Relaxed surfaces of Ti2MoCu (P4/nmm)

Miller indices refer to the conventional cell with roughly a = 3.1 Å, c = 12.2 Å. A slab's termination, or an adsorbate's site, needn't be the most stable one. Unless it was free, the lattice is the bulk crystal's, which may come from another functional.

A (001) slab (2 Cu, 2 Mo and 4 Ti atoms), relaxed in r2SCAN:
8
Lattice="3.1811 0 0 0 3.1811 0 0 0 24.7442" pbc="T T F"
Ti 2.386 2.386 7.412
Mo 0.795 0.795 8.797
Ti 2.386 2.386 10.327
Cu 0.795 0.795 11.757
Cu 2.386 2.386 12.987
Ti 0.795 0.795 14.418
Mo 2.386 2.386 15.947
Ti 0.795 0.795 17.333
